Relaxed structures: Fm-3m Ag(110) on F-43m NbFeSb(110)

2 cells of Ag(110) on 1 of NbFeSb(110), with [001] along [1-10]; the film is strained by +2.4% and +2.4% in the plane and −1.5% along its normal. The learned potential PET-MAD placed the film on the substrate, for up to three pairs of terminations. DFT then relaxed up to 6 Å on each side of the interface, with the rest of the substrate held and the rest of the film rigid, and the same atoms of each slab alone.

The interface (Ag16Fe11Nb11Sb11), relaxed in r2SCAN+rVV10:
49
Lattice="4.1792 0 0 0 5.9102 0 0 0 46.08" pbc="T T F"
Sb 4.176 3.039 6.617
Nb 4.178 0.054 6.909
Fe 2.092 1.48 6.97
Nb 2.09 2.962 8.811
Sb 2.09 0.003 8.946
Fe 0 4.489 8.877
Sb 4.178 2.97 10.948
Nb 0.001 0.015 11.006
Fe 2.089 1.488 11.014
Sb 2.09 0 13.07
Nb 2.09 2.955 13.07
Fe 0 4.433 13.07
Nb 0 0 15.159
Fe 2.09 1.478 15.159
Sb 0 2.955 15.159
Sb 2.09 0 17.249
Nb 2.09 2.955 17.249
Fe 0 4.433 17.249
Nb 0 0 19.338
Fe 2.09 1.478 19.338
Sb 0 2.955 19.338
Sb 2.09 0 21.428
Nb 2.09 2.955 21.428
Fe 0 4.433 21.428
Nb 0 0.006 23.509
Fe 2.089 1.48 23.509
Sb 0 2.963 23.525
Nb 2.089 2.954 25.617
Fe 0 4.459 25.629
Sb 2.089 5.896 25.585
Fe 2.089 1.47 27.589
Nb 4.179 0.063 27.669
Sb 4.179 2.992 27.734
Ag 2.089 3.202 29.684
Ag 2.089 0.122 29.772
Ag 4.178 1.65 30.987
Ag 4.178 4.623 31.026
Ag 2.088 0.185 32.526
Ag 2.088 3.142 32.485
Ag 4.178 1.67 33.864
Ag 4.178 4.612 33.884
Ag 2.088 0.185 35.328
Ag 2.088 3.14 35.328
Ag 4.178 1.665 36.717
Ag 4.178 4.62 36.717
Ag 2.086 0.183 38.213
Ag 2.086 3.138 38.213
Ag 4.174 1.66 39.476
Ag 4.174 4.615 39.476

The strained slab of Fm-3m Ag(110) alone (Ag16), relaxed in r2SCAN+rVV10:
16
Lattice="4.1792 0 0 0 5.9102 0 0 0 23.04" pbc="T T F"
Ag 2.09 0.172 6.656
Ag 2.088 3.127 6.657
Ag 0.001 1.653 7.915
Ag 0.001 4.607 7.915
Ag 2.086 0.176 9.423
Ag 2.087 3.132 9.422
Ag 4.176 1.662 10.802
Ag 4.177 4.62 10.8
Ag 2.088 0.194 12.236
Ag 2.088 3.149 12.236
Ag 4.178 1.675 13.625
Ag 4.178 4.63 13.625
Ag 2.087 0.193 15.121
Ag 2.087 3.148 15.121
Ag 4.174 1.669 16.384
Ag 4.174 4.625 16.384
